Relaxed structures: Pnma BaI2(100) on Pmc21 AlGaN2(100) [wurtzite (11-20)]

1 cell of BaI2(100) on 2 of AlGaN2(100), with [010] along [001]; the film is strained by +1.6% and −3.7% in the plane and +1.4% along its normal. The learned potential PET-MAD placed the film on the substrate, for up to three pairs of terminations. DFT then relaxed up to 6 Å on each side of the interface, with the rest of the substrate held and the rest of the film rigid, and the same atoms of each slab alone.

The interface (24 Al, 10 Ba, 24 Ga, 20 I and 48 N atoms), relaxed in r2SCAN+rVV10:
126
Lattice="5.0877 0 0 0 10.8702 0 0 0 53.76" pbc="T T F"
N 0.616 0.947 6.559
N 3.158 4.485 6.559
N 0.616 6.382 6.559
N 3.158 9.92 6.559
Ga 2.424 0.736 6.739
Ga 4.968 4.695 6.738
Ga 2.424 6.171 6.739
Ga 4.968 10.13 6.738
Al 0.004 1.836 8.066
N 3.204 1.845 8.091
N 0.656 3.588 8.092
Al 2.545 3.597 8.065
Al 0.004 7.271 8.066
N 3.204 7.28 8.091
N 0.656 9.024 8.092
Al 2.545 9.032 8.065
Ga 2.541 0.906 9.692
N 0.579 0.953 9.668
N 3.122 4.481 9.668
Ga 5.083 4.528 9.692
Ga 2.541 6.341 9.692
N 0.579 6.388 9.668
N 3.122 9.916 9.668
Ga 5.083 9.963 9.692
Al 5.086 1.818 11.243
N 3.194 1.85 11.242
N 0.649 3.585 11.242
Al 2.541 3.617 11.243
N 3.194 7.285 11.242
Al 5.086 7.253 11.243
N 0.649 9.02 11.242
Al 2.541 9.052 11.243
N 0.58 0.944 12.811
Ga 2.542 0.915 12.811
N 3.124 4.491 12.811
Ga 5.086 4.52 12.811
N 0.58 6.379 12.811
Ga 2.542 6.35 12.811
N 3.124 9.926 12.811
Ga 5.086 9.955 12.811
Al 0 1.816 14.382
N 3.199 1.854 14.382
N 0.655 3.581 14.382
Al 2.544 3.619 14.382
Al 0 7.251 14.382
N 3.199 7.289 14.382
N 0.655 9.017 14.382
Al 2.544 9.054 14.382
N 0.58 0.944 15.952
Ga 2.542 0.915 15.952
N 3.124 4.491 15.952
Ga 5.086 4.52 15.952
N 0.58 6.379 15.952
Ga 2.542 6.35 15.952
N 3.124 9.926 15.952
Ga 5.086 9.955 15.952
Al 0 1.816 17.523
N 3.199 1.854 17.523
N 0.655 3.581 17.523
Al 2.544 3.619 17.523
Al 0 7.251 17.523
N 3.199 7.289 17.523
N 0.655 9.017 17.523
Al 2.544 9.054 17.523
N 0.587 0.941 19.093
Ga 2.549 0.92 19.113
N 3.129 4.489 19.093
Ga 5.087 4.515 19.095
Ga 2.546 6.347 19.084
N 0.591 6.367 19.07
N 3.128 9.936 19.096
Ga 0 9.956 19.098
Al 0.005 1.817 20.648
Al 0.004 7.259 20.608
N 3.202 7.295 20.631
N 3.198 1.842 20.71
N 0.654 3.583 20.661
Al 2.546 3.613 20.662
N 0.65 9.035 20.676
Al 2.548 9.069 20.672
N 3.145 4.486 22.229
Ga 2.562 6.338 22.228
N 0.612 6.356 22.167
N 0.589 0.944 22.251
Ga 0.012 4.53 22.269
Ga 0.003 9.971 22.301
N 3.131 9.972 22.264
Ga 2.549 0.938 22.355
Al 4.992 7.434 23.473
Al 4.976 2.021 23.57
Al 2.489 3.573 23.726
N 3.242 7.309 23.684
Al 2.485 8.934 23.688
N 0.693 3.588 23.793
N 0.692 9.003 23.811
N 3.218 1.881 23.961
I 3.191 5.096 25.926
I 3.225 9.482 26.323
Ba 3.159 1.889 27.18
Ba 0.691 7.229 27.402
I 0.628 3.762 28.406
I 0.642 10.302 29.354
I 3.207 6.72 29.855
I 3.188 2.267 30.923
Ba 0.643 4.395 31.872
Ba 3.186 9.83 31.902
I 0.643 7.702 32.85
I 0.643 1.221 33.891
I 3.186 4.84 34.387
I 3.183 9.234 35.434
Ba 3.186 1.671 36.408
Ba 0.641 7.105 36.382
I 0.64 3.798 37.357
I 0.641 10.278 38.406
I 3.186 6.66 38.898
I 3.188 2.267 39.941
Ba 0.643 4.395 40.891
Ba 3.186 9.83 40.92
I 0.643 7.702 41.868
I 0.643 1.293 42.971
I 3.189 4.868 43.545
I 3.19 9.162 44.465
Ba 0.645 7.034 45.222
Ba 3.19 1.641 45.669
I 0.644 3.978 46.852
I 0.646 10.617 47.217

The strained slab of Pnma BaI2(100) alone (10 Ba and 20 I atoms), relaxed in r2SCAN+rVV10:
30
Lattice="5.0877 0 0 0 10.8702 0 0 0 35.84" pbc="T T F"
I 3.206 5.232 7.127
I 3.205 9.469 7.53
Ba 0.661 7.133 8.652
Ba 3.207 1.674 9.071
I 0.663 3.773 9.835
I 0.663 10.348 10.805
I 3.209 6.75 11.365
I 3.211 2.337 12.439
Ba 0.665 4.465 13.388
Ba 3.208 9.9 13.418
I 0.666 7.772 14.366
I 0.665 1.291 15.407
I 3.208 4.91 15.903
I 3.206 9.304 16.95
Ba 3.208 1.741 17.924
Ba 0.663 7.175 17.898
I 0.662 3.868 18.873
I 0.663 10.347 19.922
I 3.208 6.73 20.414
I 3.211 2.337 21.457
Ba 0.665 4.465 22.407
Ba 3.208 9.9 22.436
I 0.666 7.772 23.384
I 0.665 1.363 24.487
I 3.211 4.938 25.061
I 3.212 9.232 25.981
Ba 0.667 7.103 26.739
Ba 3.212 1.711 27.185
I 0.666 4.048 28.368
I 0.668 10.686 28.733

The interface (24 Al, 10 Ba, 24 Ga, 20 I and 48 N atoms), relaxed in r2SCAN+rVV10:
126
Lattice="5.0877 0 0 0 10.8702 0 0 0 53.76" pbc="T T F"
N 3.234 1.844 6.529
N 0.689 3.591 6.529
N 3.234 7.279 6.529
N 0.689 9.027 6.529
Al 4.994 1.993 6.74
Al 2.449 3.441 6.744
Al 4.994 7.428 6.74
Al 2.449 8.876 6.744
Ga 2.554 0.9 8.045
Ga 0.01 4.534 8.046
Ga 2.554 6.335 8.045
Ga 0.01 9.969 8.046
N 0.597 0.937 8.097
N 3.14 4.497 8.098
N 0.597 6.372 8.097
N 3.14 9.932 8.098
Al 0.003 1.819 9.687
N 3.195 1.842 9.663
N 0.65 3.593 9.663
Al 2.546 3.615 9.688
Al 0.003 7.254 9.687
N 3.195 7.277 9.663
N 0.65 9.028 9.663
Al 2.546 9.05 9.688
N 0.588 0.94 11.24
Ga 2.547 0.913 11.237
Ga 0.003 4.521 11.237
N 3.132 4.494 11.241
Ga 2.547 6.348 11.237
N 0.588 6.375 11.24
N 3.132 9.929 11.241
Ga 0.003 9.956 11.237
Al 0 1.816 12.806
N 3.199 1.854 12.806
N 0.655 3.581 12.806
Al 2.544 3.619 12.806
Al 0 7.251 12.806
N 3.199 7.289 12.806
N 0.655 9.017 12.806
Al 2.544 9.054 12.806
N 0.58 0.944 14.376
Ga 2.542 0.915 14.376
N 3.124 4.491 14.376
Ga 5.086 4.52 14.376
N 0.58 6.379 14.376
Ga 2.542 6.35 14.376
N 3.124 9.926 14.376
Ga 5.086 9.955 14.376
Al 0 1.816 15.947
N 3.199 1.854 15.947
N 0.655 3.581 15.947
Al 2.544 3.619 15.947
Al 0 7.251 15.947
N 3.199 7.289 15.947
N 0.655 9.017 15.947
Al 2.544 9.054 15.947
N 0.58 0.944 17.518
Ga 2.542 0.915 17.518
N 3.124 4.491 17.518
Ga 5.086 4.52 17.518
N 0.58 6.379 17.518
Ga 2.542 6.35 17.518
N 3.124 9.926 17.518
Ga 5.086 9.955 17.518
Al 0.001 1.819 19.093
N 3.197 1.855 19.095
N 0.655 3.588 19.093
Al 2.549 3.622 19.108
Al 5.085 7.249 19.086
N 3.195 7.281 19.089
N 0.655 9.015 19.074
Al 2.543 9.051 19.076
Ga 5.087 4.526 20.648
N 0.582 6.378 20.647
N 3.13 9.938 20.616
Ga 5.085 9.97 20.614
Ga 2.546 0.929 20.676
N 0.582 0.96 20.666
N 3.125 4.485 20.701
Ga 2.539 6.343 20.658
Al 0.011 7.261 22.246
N 3.214 7.284 22.224
N 0.68 9.003 22.183
Al 2.561 9.046 22.201
Al 0.006 1.831 22.282
N 3.208 1.891 22.271
N 0.663 3.589 22.259
Al 2.55 3.637 22.334
Ga 4.987 10.128 23.502
Ga 4.969 4.704 23.581
N 3.182 9.963 23.643
Ga 2.474 0.802 23.696
Ga 2.478 6.318 23.724
N 0.628 0.927 23.777
N 0.624 6.368 23.75
N 3.146 4.528 23.918
I 3.169 7.79 25.97
I 3.204 1.219 26.386
Ba 3.128 4.529 27.105
Ba 0.667 9.838 27.49
I 0.602 6.333 28.402
I 0.626 2.013 29.412
I 3.188 9.281 29.911
I 3.169 4.861 30.947
Ba 3.167 1.555 31.926
Ba 0.624 6.99 31.896
I 0.625 10.296 32.874
I 0.624 3.816 33.915
I 3.167 7.434 34.411
I 3.165 0.958 35.458
Ba 3.166 4.265 36.433
Ba 0.623 9.7 36.406
I 0.621 6.393 37.381
I 0.622 2.002 38.43
I 3.167 9.255 38.922
I 3.169 4.861 39.965
Ba 3.167 1.555 40.944
Ba 0.624 6.99 40.915
I 0.625 10.296 41.893
I 0.624 3.887 42.995
I 3.17 7.462 43.569
I 3.171 0.886 44.489
Ba 0.626 9.628 45.246
Ba 3.171 4.235 45.693
I 0.625 6.572 46.876
I 0.627 2.341 47.241

The interface (24 Al, 10 Ba, 24 Ga, 20 I and 48 N atoms), relaxed in r2SCAN+rVV10:
126
Lattice="5.0877 0 0 0 10.8702 0 0 0 56" pbc="T T F"
N 0.616 0.947 7.127
N 3.158 4.485 7.127
N 0.616 6.382 7.127
N 3.158 9.92 7.127
Ga 2.424 0.736 7.307
Ga 4.968 4.695 7.307
Ga 2.424 6.171 7.307
Ga 4.968 10.13 7.307
Al 0.004 1.836 8.635
Al 2.545 3.597 8.634
Al 0.004 7.271 8.635
Al 2.545 9.032 8.634
N 3.204 1.845 8.66
N 0.656 3.588 8.661
N 3.204 7.28 8.66
N 0.656 9.024 8.661
N 0.579 0.953 10.237
N 3.122 4.481 10.236
N 0.579 6.388 10.237
N 3.122 9.916 10.236
Ga 2.541 0.906 10.26
Ga 5.083 4.528 10.261
Ga 2.541 6.341 10.26
Ga 5.083 9.963 10.261
Al 5.086 1.818 11.811
N 3.194 1.85 11.81
N 0.649 3.585 11.81
Al 2.541 3.617 11.811
N 3.194 7.285 11.81
Al 5.086 7.253 11.811
N 0.649 9.02 11.81
Al 2.541 9.052 11.811
N 0.58 0.944 13.379
Ga 2.542 0.915 13.379
N 3.124 4.491 13.379
Ga 5.086 4.52 13.379
N 0.58 6.379 13.379
Ga 2.542 6.35 13.379
N 3.124 9.926 13.379
Ga 5.086 9.955 13.379
Al 0 1.816 14.95
N 3.199 1.854 14.95
N 0.655 3.581 14.95
Al 2.544 3.619 14.95
Al 0 7.251 14.95
N 3.199 7.289 14.95
N 0.655 9.017 14.95
Al 2.544 9.054 14.95
N 0.58 0.944 16.521
Ga 2.542 0.915 16.521
N 3.124 4.491 16.521
Ga 5.086 4.52 16.521
N 0.58 6.379 16.521
Ga 2.542 6.35 16.521
N 3.124 9.926 16.521
Ga 5.086 9.955 16.521
Al 0 1.816 18.091
N 3.199 1.854 18.091
N 0.655 3.581 18.091
Al 2.544 3.619 18.091
Al 0 7.251 18.091
N 3.199 7.289 18.091
N 0.655 9.017 18.091
Al 2.544 9.054 18.091
N 0.585 0.94 19.656
Ga 2.543 0.911 19.663
N 3.129 4.498 19.652
Ga 5.087 4.522 19.665
N 0.584 6.376 19.66
Ga 2.543 6.356 19.667
N 3.127 9.929 19.66
Ga 5.086 9.952 19.666
N 3.191 1.843 21.236
Al 5.085 1.816 21.212
N 0.646 3.59 21.245
Al 2.542 3.616 21.201
N 3.193 7.284 21.233
Al 5.086 7.261 21.221
N 0.649 9.032 21.234
Al 2.543 9.055 21.232
N 0.591 0.948 22.807
N 3.128 4.508 22.778
N 0.587 6.375 22.804
N 3.134 9.925 22.817
Ga 2.55 0.889 22.853
Ga 5.082 4.552 22.852
Ga 2.545 6.359 22.853
Ga 0.006 9.957 22.863
Al 4.98 2.013 24.147
Al 2.422 3.462 24.118
Al 4.993 7.406 24.201
Al 2.472 8.904 24.26
N 3.219 1.883 24.362
N 0.666 3.619 24.418
N 3.218 7.252 24.384
N 0.681 9.014 24.359
I 3.192 10.193 26.591
I 0.629 6.794 27.24
Ba 3.174 5.108 28.641
Ba 0.641 10.12 28.711
I 3.166 1.802 29.471
I 3.159 8.13 30.574
I 0.618 4.613 31.132
I 0.616 0.185 32.134
Ba 3.158 2.314 33.083
Ba 0.613 7.749 33.113
I 3.159 5.62 34.061
I 3.158 10.01 35.102
I 0.613 2.758 35.598
I 0.611 7.152 36.645
Ba 3.156 5.024 37.592
Ba 0.613 10.459 37.619
I 3.155 1.717 38.568
I 3.156 8.196 39.617
I 0.613 4.578 40.109
I 0.616 0.185 41.152
Ba 3.158 2.314 42.102
Ba 0.613 7.749 42.131
I 3.159 5.62 43.079
I 3.161 9.965 43.945
I 0.615 2.754 44.613
I 0.613 7.211 45.854
Ba 0.616 10.593 46.301
Ba 3.163 4.688 46.701
I 3.161 1.165 47.946
I 0.618 4.447 48.86

The strained slab of Pnma BaI2(100) alone (10 Ba and 20 I atoms), relaxed in r2SCAN+rVV10:
30
Lattice="5.0877 0 0 0 10.8702 0 0 0 35.84" pbc="T T F"
I 3.089 9.931 6.668
I 0.55 6.63 7.605
Ba 0.546 10.125 8.832
Ba 3.094 5.152 9.213
I 3.092 1.78 9.686
I 3.092 8.199 10.922
I 0.55 4.53 11.583
I 0.551 0.198 12.449
Ba 3.093 2.326 13.399
Ba 0.548 7.761 13.428
I 3.094 5.632 14.377
I 3.093 10.022 15.417
I 0.548 2.77 15.914
I 0.546 7.165 16.96
Ba 3.092 5.036 17.908
Ba 0.548 10.472 17.935
I 3.09 1.729 18.884
I 3.091 8.208 19.932
I 0.548 4.591 20.424
I 0.551 0.198 21.468
Ba 3.093 2.326 22.417
Ba 0.548 7.761 22.446
I 3.094 5.632 23.395
I 3.096 9.978 24.26
I 0.55 2.766 24.929
I 0.548 7.223 26.169
Ba 0.551 10.606 26.616
Ba 3.098 4.7 27.017
I 3.096 1.178 28.262
I 0.553 4.459 29.175
